Relaxed structures from a DFT study of Zn on Hf's site near the interface of amorphous HfO2 on amorphous InGaZn4O7

They can include metastable forms and reference structures, such as a clean host or a free molecule. Learned potentials proposed many of the starting structures, and made any amorphous part.

A periodic cell (Ga11Hf39In11O157Zn45), relaxed in r2SCAN:
263
Lattice="11 0 0 0 11 0 0 0 26.5684" pbc="T T T"
O 3.057 6.432 0.502
O 0.079 7.111 0.612
In 1.466 2.587 0.874
O 6.784 8.982 0.897
O 9.739 9.481 0.997
Zn 0.097 10.859 1.069
Zn 7.358 7.142 1.175
Zn 2.842 8.373 1.2
O 1.881 10.025 1.209
O 6.185 5.584 1.3
O 1.324 4.56 1.431
O 5.189 0.001 1.517
Zn 5.899 1.831 1.459
In 7.982 10.528 1.601
Zn 4.395 5.998 1.896
Zn 3.313 0.075 2.075
O 10.835 1.62 2.051
Zn 10.202 7.891 2.239
O 7.771 1.455 2.35
O 2.607 1.865 2.487
Zn 5.527 9.183 2.465
O 5.362 3.292 2.595
O 8.869 4.144 2.713
Zn 6.897 4.401 2.711
O 4.196 7.853 2.721
Ga 9.268 2.38 2.811
O 8.43 7.271 2.827
Zn 1.446 5.214 3.201
O 3.433 5.486 3.594
O 7.024 9.954 3.581
Zn 0.968 1.862 3.737
In 3.702 3.248 3.75
O 0.09 6.513 3.696
O 3.953 10.57 3.949
O 10.276 9.174 3.962
In 9.003 5.721 4.168
Zn 5.748 0.236 4.368
O 1.685 3.568 4.43
Ga 3.688 7.172 4.435
O 9.938 1.882 4.54
Zn 8.197 8.71 4.486
O 7.036 4.902 4.639
O 2.193 8.358 4.596
Zn 10.13 10.946 4.729
Ga 0.408 7.945 4.824
O 4.984 2.067 5.031
O 1.26 0.317 5.101
Ga 2.734 10.058 5.166
Zn 6.319 3.374 5.485
O 5.037 7.436 5.641
O 8.227 7.211 5.706
Zn 0.972 4.672 5.946
O 9.98 4.952 5.896
Zn 9.514 3.058 6.129
Zn 6.475 6.163 6.113
O 8.854 10.406 6.094
O 2.225 6.044 6.423
O 5.984 10.856 6.367
O 0.032 7.937 6.611
Ga 1.146 1.347 6.667
O 7.721 2.432 6.737
Zn 4.643 1.298 6.769
Zn 5.334 8.995 6.769
Ga 7.652 0.516 6.935
O 5.307 4.526 6.887
O 3.329 9.575 6.87
O 0.404 2.982 6.952
O 2.822 1.171 7.414
In 9.412 6.566 7.363
Zn 10.136 9.575 7.358
Zn 3.651 5.283 7.468
Zn 1.887 7.574 7.644
O 0.063 0.293 7.727
O 7.57 5.545 8.008
In 6.547 3.671 8.436
O 6.307 8.339 8.375
O 5.218 2.023 8.497
Ga 2.661 10.459 8.46
O 7.691 0.274 8.746
O 9.353 8.4 8.749
Zn 0.593 3.869 8.75
O 10.612 5.537 8.767
O 1.463 9.08 8.833
O 2.559 4.133 8.921
O 3.489 6.895 8.878
Zn 3.292 2.352 9.204
Ga 0.218 0.921 9.47
Zn 4.611 8.361 9.494
Zn 5.756 0.558 9.621
O 4.2 10.264 9.587
In 6.705 6.464 9.671
O 2.023 0.765 9.821
In 7.677 9.347 9.822
O 10.665 2.584 9.893
O 5.331 4.879 10.058
In 10.9 8.922 10.268
Zn 8.291 1.369 10.425
O 7.358 3.118 10.421
In 3.278 5.48 10.436
O 10.089 10.854 10.399
Ga 10.277 5.888 10.521
O 8.416 6.097 10.915
O 6.043 8.033 10.916
O 4.048 2.091 11.027
O 0.581 7.104 10.969
O 6.921 10.994 11.099
Zn 5.568 3.314 11.383
In 3.34 0.043 11.503
O 8.923 8.828 11.515
Zn 8.415 4.249 11.676
O 10.438 4.55 11.789
Zn 10.791 2.62 11.884
O 1.63 9.821 11.9
O 2.324 4.553 12.143
O 3.726 6.924 12.061
Zn 2.05 7.959 12.062
O 9.086 1.584 12.297
Zn 9.37 10.597 12.257
Zn 2.735 2.67 12.5
Zn 8.243 7.35 12.579
O 4.707 9.855 12.604
Ga 5.149 8.024 12.658
Zn 6.426 10.794 12.963
O 1.043 1.808 13.086
O 5.061 3.968 13.156
Zn 0.651 5.376 13.177
Zn 3.622 5.306 13.43
O 3.655 1.13 13.481
O 6.48 6.963 13.467
O 8.168 4.071 13.594
Zn 1.033 10.887 13.558
O 1.363 7.21 13.685
O 6.518 1.601 13.781
Ga 8.25 2.232 13.864
O 9.536 6.649 13.871
O 10.247 9.989 13.868
Zn 6.456 4.966 14.149
Zn 10.704 8.117 14.295
O 7.232 9.552 14.264
Zn 4.094 10.356 14.621
O 0.081 4.282 14.71
O 4.531 8.353 14.664
Hf 4.777 2.252 14.75
O 2.126 9.988 14.945
Zn 1.133 2.671 15.032
O 9.236 1.42 15.169
O 3.056 3.29 15.216
O 3.232 5.98 15.171
Hf 9.399 5.202 15.312
Hf 2.547 7.863 15.304
Hf 8.792 10.301 15.407
Hf 6.584 7.818 15.526
O 7.382 5.92 15.676
O 5.502 3.907 15.826
O 4.825 0.664 16.041
O 0.655 7.871 16.093
O 8.311 3.733 16.234
O 8.495 8.342 16.159
O 0.847 1.308 16.358
O 10.34 9.967 16.611
O 7.608 0.355 16.679
Hf 3.728 4.752 16.683
O 5.321 6.47 16.93
Hf 1.35 10.348 16.943
O 5.891 9 17.043
O 9.839 5.979 17.119
O 2.935 8.758 17.114
Hf 8.825 2.038 17.206
Hf 6.764 4.685 17.397
O 2.244 3.497 17.529
Hf 10.169 7.98 17.478
Hf 5.88 10.977 17.703
O 10.295 3.43 18.089
O 2.997 6.125 18.174
Hf 4.443 7.862 18.164
O 7.346 2.825 18.343
O 4.939 4.185 18.308
O 2.095 0.458 18.403
O 10.085 0.898 18.404
Hf 0.881 2.03 18.37
O 0.481 9.259 18.624
O 7.736 5.83 18.788
O 2.195 3.665 19
O 8.813 8.614 18.967
O 4.686 9.812 18.977
O 5.108 1.421 19.138
O 7.41 0.214 19.16
Hf 9.647 5.071 19.155
O 0.209 6.734 19.19
Hf 9.244 10.559 19.689
O 5.641 7.372 19.811
Hf 4.25 3.155 19.904
Hf 1.875 5.727 19.857
Hf 7.672 7.584 20.29
Hf 7.232 2.005 20.4
O 8.713 3.624 20.417
Hf 1.109 8.845 20.419
O 0.666 1.929 20.484
O 2.809 7.535 20.453
Hf 4.382 10.974 20.549
O 0.038 4.656 20.71
O 2.457 10.249 20.847
O 3.234 4.621 20.939
O 9.058 6.364 20.928
O 8.979 1.131 20.957
O 5.864 3.491 20.994
O 3.37 1.677 21.138
O 10.852 10.327 21.069
O 8.268 9.444 21.337
O 6.143 0.557 21.481
Hf 10.136 2.735 21.519
Hf 4.665 7.436 21.644
O 4.847 9.463 21.841
Hf 1.639 0.804 21.922
O 0.011 7.973 22.055
O 6.693 7.738 22.215
O 1.495 5.993 22.264
Hf 10.354 5.876 22.368
O 4.993 5.655 22.503
O 7.595 2.538 22.668
Hf 6.68 9.988 22.658
O 1.665 3.149 22.898
O 10.843 1.162 22.97
Hf 6.426 4.144 22.968
Hf 2.991 4.581 22.963
Hf 10.022 9.934 22.984
O 10.228 3.993 23.165
O 1.377 9.776 23.187
O 8.033 5.521 23.335
O 3.589 7.757 23.375
Hf 1.563 7.716 23.504
O 8.32 10.92 23.54
O 4.587 3.373 23.623
O 2.383 0.959 23.883
O 8.969 8.312 23.864
Hf 7.302 7.178 24.245
O 5.714 0.616 24.311
Hf 0.518 2.487 24.523
O 0.006 6.712 24.512
O 6.189 8.946 24.483
Hf 7.705 1.532 24.614
O 2.547 5.75 24.645
Hf 4.043 1.897 24.927
Zn 9.107 4.146 24.864
O 7.173 3.619 24.97
O 10.701 9.837 24.975
O 9.513 2.138 25.064
O 5.707 6.122 25.141
Hf 1.824 10.437 25.187
Hf 4.013 7.172 25.318
O 2.037 8.37 25.394
O 2.381 3.007 25.594
O 10.981 4.163 25.695
Hf 9.983 8.129 25.753
O 3.678 0.061 25.858
O 8.319 7.024 26.024
Hf 5.6 10.235 26.034
O 0.801 0.988 26.106
O 7.329 0.416 26.326
Zn 5.949 4.425 26.276
Hf 1.18 5.675 26.287
O 5.106 2.657 26.43
O 4.431 8.622 26.561

A periodic cell (Ga11Hf39In11O157Zn45, charge +1, net moment 1 μB), relaxed in r2SCAN:
263
Lattice="11 0 0 0 11 0 0 0 26.5684" pbc="T T T"
O 4.413 8.582 0.089
O 2.973 6.441 0.611
O 10.97 7.095 0.553
In 1.476 2.511 0.852
O 6.779 8.964 0.911
O 9.722 9.477 0.884
Zn 7.34 7.105 1.124
Zn 0.148 10.781 1.054
O 6.173 5.547 1.304
Zn 5.889 1.791 1.446
Zn 2.87 8.355 1.377
O 1.881 9.965 1.394
O 1.292 4.478 1.462
O 5.17 10.97 1.517
In 7.992 10.507 1.586
O 10.851 1.569 2.022
Zn 4.413 5.995 1.952
Zn 3.321 0.049 2.145
Zn 10.174 7.9 2.186
O 7.791 1.439 2.308
O 2.618 1.849 2.485
Zn 5.539 9.143 2.499
O 5.374 3.254 2.575
O 8.884 4.124 2.689
Zn 6.909 4.366 2.702
Ga 9.29 2.361 2.774
O 8.421 7.253 2.79
O 4.229 7.805 2.833
Zn 1.454 5.174 3.215
O 3.437 5.434 3.61
O 7.04 9.953 3.58
Zn 0.975 1.842 3.722
In 3.721 3.218 3.748
O 0.102 6.507 3.658
O 10.257 9.171 3.916
O 3.98 10.574 4.002
In 9.027 5.708 4.136
Zn 5.779 0.23 4.385
O 1.704 3.532 4.447
O 9.953 1.881 4.514
Zn 8.202 8.684 4.452
O 7.066 4.89 4.628
Ga 3.636 7.081 4.555
O 2.186 8.354 4.58
Zn 10.131 10.942 4.708
Ga 0.398 7.95 4.779
O 5.023 2.063 5.031
O 1.26 0.301 5.101
Ga 2.731 10.038 5.171
Zn 6.354 3.37 5.486
O 8.256 7.2 5.685
O 5.035 7.397 5.705
Zn 1.026 4.685 5.935
O 10.027 4.962 5.879
Zn 9.547 3.066 6.105
Zn 6.507 6.153 6.103
O 8.878 10.413 6.094
O 2.333 6.089 6.307
O 6 10.849 6.392
O 0.067 7.941 6.584
Ga 1.164 1.351 6.654
O 7.755 2.435 6.739
Zn 4.667 1.31 6.768
Zn 5.353 8.988 6.762
Ga 7.678 0.52 6.936
O 0.437 2.994 6.95
O 5.333 4.516 6.888
O 3.296 9.509 6.885
In 9.442 6.568 7.345
Zn 10.169 9.579 7.341
O 2.844 1.149 7.399
Zn 3.693 5.315 7.467
Zn 1.977 7.664 7.551
O 0.085 0.304 7.727
O 7.592 5.553 8.008
In 6.57 3.678 8.434
O 6.327 8.349 8.385
O 5.23 2.037 8.502
Ga 2.664 10.47 8.462
Zn 0.598 3.873 8.746
O 9.368 8.407 8.732
O 7.709 0.29 8.753
O 10.619 5.541 8.774
O 1.474 9.089 8.84
O 2.569 4.158 8.906
O 3.495 6.909 8.859
Zn 3.306 2.373 9.188
Ga 0.227 0.93 9.466
Zn 4.619 8.373 9.48
Zn 5.772 0.561 9.606
O 4.21 10.277 9.584
In 6.715 6.476 9.663
O 2.036 0.791 9.82
In 7.691 9.359 9.81
O 10.675 2.593 9.903
O 5.327 4.905 10.068
In 10.901 8.916 10.242
Zn 8.289 1.395 10.423
O 7.355 3.14 10.437
In 3.271 5.505 10.43
O 10.108 10.855 10.4
Ga 10.278 5.893 10.524
O 8.416 6.109 10.924
O 6.036 8.042 10.917
O 4.047 2.118 11.025
O 0.569 7.114 11.001
O 6.928 0.009 11.101
Zn 5.558 3.35 11.388
In 3.354 0.062 11.488
O 8.918 8.831 11.509
Zn 8.41 4.268 11.691
O 10.433 4.562 11.805
Zn 10.794 2.633 11.887
O 1.648 9.844 11.906
O 3.712 6.941 12.078
Zn 2.035 7.976 12.078
O 2.322 4.575 12.157
Zn 9.354 10.608 12.226
O 9.088 1.602 12.302
Zn 2.736 2.688 12.472
Zn 8.235 7.356 12.579
Ga 5.149 8.042 12.637
O 4.698 9.875 12.622
Zn 6.411 10.834 12.956
O 1.042 1.845 13.123
O 5.048 3.981 13.185
Zn 0.642 5.387 13.183
Zn 3.62 5.335 13.445
O 3.657 1.176 13.487
O 6.461 6.973 13.476
Zn 1.027 10.904 13.517
O 8.172 4.101 13.618
O 1.348 7.227 13.715
O 6.536 1.618 13.824
Ga 8.266 2.26 13.868
O 9.528 6.671 13.896
O 10.23 10.023 13.853
Zn 6.452 4.981 14.175
O 7.193 9.557 14.248
Zn 10.689 8.154 14.276
Zn 4.075 10.387 14.613
O 0.085 4.306 14.746
O 4.503 8.364 14.677
Hf 4.772 2.282 14.773
O 2.105 10.008 14.932
Zn 1.18 2.716 15.029
O 9.282 1.465 15.179
O 3.193 5.971 15.207
O 3.056 3.287 15.338
Hf 9.401 5.23 15.339
Hf 2.56 7.864 15.297
Hf 8.744 10.344 15.354
Hf 6.559 7.839 15.518
O 7.382 5.956 15.704
O 5.493 3.94 15.857
O 4.803 0.673 16.038
O 0.646 8.029 16.11
O 8.484 8.386 16.133
O 8.308 3.769 16.261
O 0.954 1.323 16.423
O 7.553 0.415 16.602
O 10.273 10.057 16.589
Hf 3.717 4.779 16.756
O 5.286 6.478 16.94
Hf 1.278 10.262 16.88
O 5.876 9.014 17.037
O 9.879 6.036 17.149
O 2.895 8.761 17.134
Hf 8.767 2.041 17.193
Hf 6.749 4.706 17.416
Hf 10.104 8.036 17.45
O 2.253 3.536 17.684
Hf 5.855 10.992 17.689
O 10.302 3.495 18.067
O 2.121 0.57 18.208
Hf 4.422 7.864 18.18
O 7.305 2.831 18.331
O 3.001 6.143 18.267
O 10.07 0.971 18.374
O 4.937 4.2 18.369
Hf 0.778 2.148 18.46
O 0.364 9.373 18.627
O 7.732 5.855 18.786
O 8.765 8.625 18.926
O 4.683 9.828 18.969
O 7.435 0.212 19.084
O 5.109 1.442 19.165
O 2.187 3.702 19.155
Hf 9.629 5.107 19.205
O 0.283 6.862 19.314
Hf 9.282 10.549 19.644
O 5.627 7.386 19.804
Hf 4.254 3.186 19.98
Hf 1.869 5.743 19.997
Hf 7.225 1.966 20.346
Hf 7.657 7.627 20.284
O 8.691 3.622 20.366
Hf 1.06 8.785 20.39
O 0.606 1.926 20.488
O 2.781 7.571 20.542
Hf 4.358 10.965 20.545
O 2.384 10.322 20.563
O 10.997 4.662 20.722
O 8.971 1.101 20.899
O 9.013 6.382 20.942
O 5.888 3.416 21.049
O 3.334 1.679 21.122
O 3.444 4.818 21.086
O 10.864 10.323 21.059
O 8.337 9.49 21.305
O 6.143 0.529 21.448
Hf 10.036 2.724 21.566
Hf 4.7 7.416 21.663
Hf 1.598 0.732 21.867
O 4.72 9.458 21.89
O 10.959 7.976 22.069
O 6.709 7.954 22.156
O 1.425 5.951 22.291
O 5.658 5.843 22.545
Hf 10.238 5.883 22.471
O 7.801 2.538 22.639
Hf 6.609 10.029 22.712
O 1.669 3.165 22.904
Hf 9.909 9.87 22.882
O 10.837 1.12 22.959
Hf 6.505 4.073 22.966
O 1.624 9.716 23.012
Hf 2.897 4.595 23.07
O 10.277 3.938 23.194
O 3.571 7.346 23.342
O 8.24 5.487 23.414
Hf 1.537 7.697 23.476
O 4.592 3.451 23.6
O 8.287 10.891 23.553
O 2.393 0.964 23.796
O 8.847 8.272 23.802
Hf 7.136 7.081 24.114
O 5.726 0.587 24.238
Hf 0.511 2.441 24.513
O 10.953 6.699 24.478
O 6.077 8.893 24.488
Hf 7.73 1.501 24.651
O 2.458 5.658 24.788
O 10.79 9.668 24.765
Hf 4.067 1.874 24.865
Zn 9.12 4.137 24.888
O 7.169 3.576 24.955
Hf 1.857 10.414 25.035
O 9.525 2.09 25.099
O 5.616 6.083 25.202
O 2.138 8.385 25.3
Hf 3.924 7.127 25.429
O 2.385 2.913 25.572
O 10.973 4.099 25.726
Hf 9.861 8.089 25.667
O 3.674 0.021 25.785
O 8.193 6.994 25.922
O 0.811 0.88 26.048
Hf 5.569 10.171 26.061
O 7.298 0.375 26.31
Zn 5.918 4.393 26.272
O 5.116 2.599 26.383
Hf 1.106 5.628 26.374

A periodic cell (Ga11Hf39In11O157Zn45, charge +2), relaxed in HSE06:
263
Lattice="11 0 0 0 11 0 0 0 26.5684" pbc="T T T"
O 4.42 8.595 0.05
O 10.979 7.114 0.546
O 2.977 6.459 0.583
In 1.504 2.525 0.862
O 6.785 8.979 0.896
O 9.729 9.497 0.882
Zn 7.347 7.114 1.121
Zn 0.165 10.802 1.05
O 6.171 5.559 1.296
Zn 2.877 8.381 1.328
O 1.89 9.984 1.401
Zn 5.892 1.806 1.451
O 1.326 4.492 1.453
O 5.169 10.985 1.504
In 7.996 10.515 1.567
Zn 4.404 6 1.93
O 10.877 1.596 2.006
Zn 3.324 0.066 2.166
Zn 10.188 7.901 2.198
O 7.818 1.44 2.269
O 2.63 1.868 2.489
Zn 5.556 9.179 2.484
O 5.366 3.267 2.576
O 8.882 4.124 2.687
Zn 6.904 4.378 2.701
Ga 9.304 2.367 2.75
O 8.435 7.241 2.787
O 4.244 7.834 2.778
Zn 1.468 5.179 3.219
O 3.449 5.467 3.614
O 7.059 9.959 3.568
Zn 0.983 1.855 3.731
O 0.103 6.496 3.671
In 3.729 3.231 3.753
O 10.275 9.155 3.929
O 3.984 10.553 4.008
In 9.028 5.693 4.135
Zn 5.778 0.212 4.407
O 1.724 3.543 4.443
Zn 8.211 8.65 4.414
O 9.962 1.874 4.484
Ga 3.696 7.144 4.474
O 7.068 4.878 4.623
O 2.201 8.333 4.613
Zn 10.134 10.935 4.702
Ga 0.409 7.927 4.797
O 5.011 2.074 5.035
O 1.274 0.301 5.108
Ga 2.733 10.031 5.184
Zn 6.351 3.369 5.507
O 8.255 7.181 5.68
O 5.045 7.416 5.672
O 10.004 4.934 5.872
Zn 0.999 4.64 5.952
Zn 9.542 3.035 6.091
Zn 6.497 6.149 6.077
O 8.892 10.45 6.103
O 2.253 6.018 6.429
O 6.009 10.851 6.397
O 0.038 7.919 6.588
Ga 1.17 1.317 6.677
Zn 4.661 1.305 6.768
O 7.752 2.427 6.752
Zn 5.346 8.986 6.778
O 5.351 4.528 6.91
O 3.32 9.539 6.888
Ga 7.675 0.521 6.951
O 0.415 2.945 6.959
In 9.433 6.53 7.333
Zn 10.135 9.555 7.322
O 2.847 1.142 7.421
Zn 3.682 5.275 7.482
Zn 1.917 7.569 7.617
O 0.143 0.23 7.757
O 7.61 5.527 8.042
In 6.582 3.667 8.439
O 6.322 8.325 8.399
O 5.253 2.03 8.499
Ga 2.664 10.434 8.468
O 9.344 8.385 8.724
O 7.717 0.26 8.762
Zn 0.6 3.848 8.754
O 10.62 5.525 8.774
O 3.509 6.863 8.903
O 1.506 9.027 8.876
O 2.574 4.111 8.951
Zn 3.319 2.329 9.188
Ga 0.257 0.886 9.483
Zn 4.617 8.341 9.489
Zn 5.78 0.539 9.591
O 4.223 10.249 9.586
In 6.718 6.45 9.667
O 2.059 0.745 9.835
In 7.674 9.335 9.81
O 10.704 2.544 9.912
O 5.351 4.877 10.091
In 10.867 8.875 10.191
Zn 8.293 1.365 10.438
O 7.368 3.11 10.44
In 3.305 5.456 10.439
O 10.147 10.815 10.425
Ga 10.259 5.869 10.516
O 8.409 6.077 10.931
O 6.041 8.001 10.92
O 4.077 2.06 11.025
O 0.51 7.114 11.023
O 6.935 10.987 11.103
Zn 5.574 3.309 11.386
In 3.392 0.016 11.48
O 8.895 8.809 11.494
Zn 8.418 4.237 11.694
O 10.437 4.535 11.791
Zn 10.797 2.602 11.887
O 1.704 9.832 11.929
Zn 2.019 7.949 12.045
O 3.711 6.92 12.088
O 2.341 4.542 12.158
Zn 9.36 10.561 12.228
O 9.102 1.569 12.326
Zn 2.768 2.649 12.435
Zn 8.231 7.33 12.567
Ga 5.156 8.015 12.627
O 4.72 9.85 12.638
Zn 6.421 10.823 12.959
O 1.061 1.837 13.143
O 5.061 3.945 13.195
Zn 0.628 5.381 13.158
Zn 3.64 5.31 13.428
O 3.68 1.167 13.5
O 6.459 6.964 13.491
Zn 1.035 10.876 13.484
O 8.182 4.071 13.629
O 1.351 7.207 13.707
O 6.565 1.593 13.858
Ga 8.294 2.232 13.89
O 9.523 6.653 13.898
O 10.227 10.005 13.875
Zn 6.46 4.96 14.182
Zn 10.689 8.128 14.271
O 7.205 9.548 14.274
Zn 4.07 10.371 14.608
O 0.083 4.309 14.745
O 4.503 8.338 14.685
Hf 4.797 2.272 14.775
Zn 1.261 2.8 14.932
O 2.098 9.964 14.912
O 9.307 1.452 15.222
O 3.193 5.921 15.202
Hf 9.38 5.208 15.326
Hf 2.588 7.808 15.254
O 3.076 3.249 15.393
Hf 8.747 10.317 15.38
Hf 6.566 7.836 15.521
O 7.377 5.947 15.709
O 5.485 3.94 15.873
O 4.817 0.652 16.03
O 0.66 8.021 16.114
O 8.49 8.369 16.152
O 8.287 3.751 16.267
O 7.552 0.402 16.612
O 1.094 1.254 16.551
O 10.278 10.018 16.623
Hf 3.708 4.77 16.783
Hf 1.268 10.082 16.824
O 5.279 6.47 16.944
O 9.855 6.016 17.128
O 2.911 8.73 17.09
O 5.881 9.007 17.055
Hf 8.726 2.03 17.208
Hf 6.741 4.718 17.414
Hf 10.111 7.985 17.485
O 2.053 0.869 17.62
O 2.165 3.614 17.724
Hf 5.836 10.99 17.684
O 10.264 3.509 18.074
Hf 4.426 7.862 18.175
O 7.28 2.848 18.34
O 3.007 6.168 18.299
O 10.079 0.972 18.373
O 4.924 4.207 18.373
Hf 0.684 2.241 18.548
O 0.486 9.314 18.616
O 7.72 5.89 18.786
O 8.804 8.642 18.946
O 4.622 9.862 18.95
O 7.411 0.247 19.081
O 5.07 1.461 19.157
O 2.162 3.744 19.163
Hf 9.602 5.151 19.231
O 0.212 6.8 19.256
Hf 9.232 10.578 19.667
O 5.618 7.429 19.809
Hf 4.243 3.227 19.999
Hf 1.832 5.78 20.015
Hf 7.202 2.002 20.345
Hf 7.648 7.655 20.291
O 8.669 3.646 20.367
Hf 1.091 8.879 20.444
Hf 4.356 0.002 20.548
O 0.559 1.977 20.517
O 2.355 10.443 20.513
O 2.743 7.605 20.571
O 10.96 4.681 20.752
O 8.942 1.134 20.896
O 8.991 6.405 20.949
O 10.828 10.365 21.049
O 3.324 1.723 21.111
O 5.877 3.44 21.06
O 3.409 4.833 21.091
O 8.308 9.519 21.299
O 6.128 0.568 21.449
Hf 9.962 2.761 21.621
Hf 4.699 7.443 21.67
Hf 1.59 0.806 21.894
O 4.714 9.489 21.879
O 10.954 7.997 22.059
O 6.7 7.981 22.158
O 1.408 5.964 22.293
O 5.651 5.863 22.518
Hf 10.221 5.914 22.484
O 7.824 2.59 22.632
Hf 6.599 10.06 22.713
O 1.647 3.145 22.908
Hf 9.908 9.894 22.891
O 10.829 1.142 22.981
Hf 6.497 4.113 22.969
O 1.609 9.737 22.955
Hf 2.864 4.593 23.069
O 10.265 3.978 23.224
O 3.561 7.364 23.332
O 8.225 5.523 23.41
Hf 1.528 7.714 23.467
O 8.285 10.921 23.541
O 4.575 3.486 23.601
O 2.438 0.961 23.776
O 8.851 8.309 23.807
Hf 7.145 7.122 24.124
O 5.732 0.62 24.232
Hf 0.488 2.467 24.544
O 10.949 6.728 24.469
O 6.087 8.929 24.473
Hf 7.723 1.517 24.658
O 10.814 9.676 24.749
O 2.443 5.678 24.773
Hf 4.074 1.897 24.869
O 7.165 3.594 24.942
Zn 9.108 4.163 24.909
Hf 1.871 10.44 25.009
O 9.511 2.118 25.115
O 5.622 6.108 25.179
O 2.152 8.416 25.271
Hf 3.921 7.138 25.406
O 2.378 2.925 25.57
O 10.965 4.121 25.74
Hf 9.871 8.116 25.674
O 3.679 0.044 25.775
O 8.208 7.016 25.916
O 0.824 0.895 26.029
Hf 5.57 10.191 26.061
O 7.305 0.379 26.294
Zn 5.92 4.414 26.264
O 5.127 2.615 26.377
Hf 1.11 5.64 26.378
